Relaxed structures from a DFT study of the aqueous cleavage of the B-O bond of B(OH)2-OPO(OH)2 (a cluster model of borophosphosilicate glass) by acid hydrolysis with H3O⁺; 3 further explicit waters

They can include metastable forms and fragments. Learned potentials proposed many of the starting structures.

The reactants' complex (1 B, 13 H, 10 O and 1 P atoms, charge +1, singlet), relaxed in B3LYP-D4 in a continuum of water:
25
pbc="F F F"
O -2.64 0.34 0.95
P -1.487 0.311 -0.095
O -1.726 1.329 -1.158
O -1.378 -1.161 -0.583
O -0.13 0.657 0.629
B 0.842 0 1.39
O 2.124 0.309 1.023
O 0.574 -0.846 2.405
O 2.111 0.607 -1.74
O 0.267 2.24 -2.379
O -2.097 -1.152 3.018
O 0.563 -1.658 -2.147
H -0.584 1.895 -1.873
H -0.589 -1.381 -1.22
H 2.81 -0.13 1.551
H -0.375 -0.978 2.635
H 2.973 0.735 -2.167
H 2.277 0.571 -0.769
H -2.448 -2.058 2.997
H 0.468 3.14 -2.065
H -2.358 -0.788 3.88
H -2.511 -0.25 1.763
H 1.058 1.623 -2.117
H 1.056 -2.446 -1.868
H 1.197 -0.907 -2.06

The products' complex (1 B, 13 H, 10 O and 1 P atoms, charge +1, singlet), relaxed in B3LYP-D4 in a continuum of water:
25
pbc="F F F"
O 0.769 2.633 0.566
P -0.524 1.8 0.823
O -0.164 0.849 2.011
O -1.606 2.837 1.311
O -1.042 1.1 -0.391
B 2.193 0.29 -1.794
O 0.897 -0.099 -1.983
O 2.482 1.334 -0.935
O -0.253 -2.57 -1.46
O -2.026 -1.281 -0.187
O 3.222 -0.334 -2.439
O -1.703 -1.269 2.434
H -0.781 0.077 2.201
H -1.423 3.286 2.156
H 0.226 0.398 -1.46
H 3.424 1.551 -0.863
H 0.313 -1.807 -1.72
H 0.308 -3.134 -0.904
H -1.32 -1.88 -0.663
H -1.705 -0.324 -0.315
H -1.959 -1.431 0.804
H 1.467 2.162 0.009
H 2.933 -1.05 -3.027
H -1.223 -2.002 2.857
H -2.504 -1.135 2.969

An intermediate (1 B, 13 H, 10 O and 1 P atoms, charge +1, singlet), relaxed in B3LYP-D4 in a continuum of water:
25
pbc="F F F"
O -1.042 -1.039 2.157
P -0.113 0.104 1.934
O 0.499 0.495 3.34
O -0.889 1.352 1.379
O 1.097 -0.165 1.014
B 1.412 -0.616 -0.371
O 1.062 -2.006 -0.526
O 2.763 -0.352 -0.696
O 0.403 2.729 -0.486
O -2.073 -0.517 -1.527
O -1.355 -2.48 0.074
O 0.495 0.215 -1.347
H 1.088 1.27 3.344
H -0.397 1.952 0.746
H 1.434 -2.397 -1.331
H 3.019 0.566 -0.529
H 1.245 3.15 -0.246
H -1.808 -1.842 -0.557
H -0.098 3.399 -0.981
H -2.687 0.132 -1.143
H -2.399 -0.689 -2.426
H -1.331 -1.972 0.969
H -0.365 -2.426 -0.224
H -0.467 -0.061 -1.409
H 0.508 1.197 -1.158

An intermediate (1 B, 13 H, 10 O and 1 P atoms, charge +1, singlet), relaxed in B3LYP-D4 in a continuum of water:
25
pbc="F F F"
O 0.582 1.74 0.296
P 1.212 1.407 -1.021
O 2.683 1.981 -1.003
O 0.448 2.063 -2.244
O 1.294 -0.075 -1.386
B 0.365 -1.297 -1.237
O 0.601 -2.192 -2.322
O 0.715 -1.844 0.091
O 0.724 -0.29 2.008
O -1.048 -0.893 -1.239
O -1.825 -0.329 2.802
O -1.901 0.776 0.393
H 3.204 1.847 -1.815
H 0.28 3.02 -2.166
H 1.529 -2.458 -2.376
H 0.256 -2.679 0.266
H 0.747 0.579 1.507
H 0.715 -1.021 1.21
H -0.18 -0.331 2.436
H -1.378 -0.713 -2.132
H -1.607 0.015 -0.294
H -2.232 -1.203 2.928
H -2.116 0.211 3.556
H -1.07 1.333 0.443
H -1.998 0.353 1.299
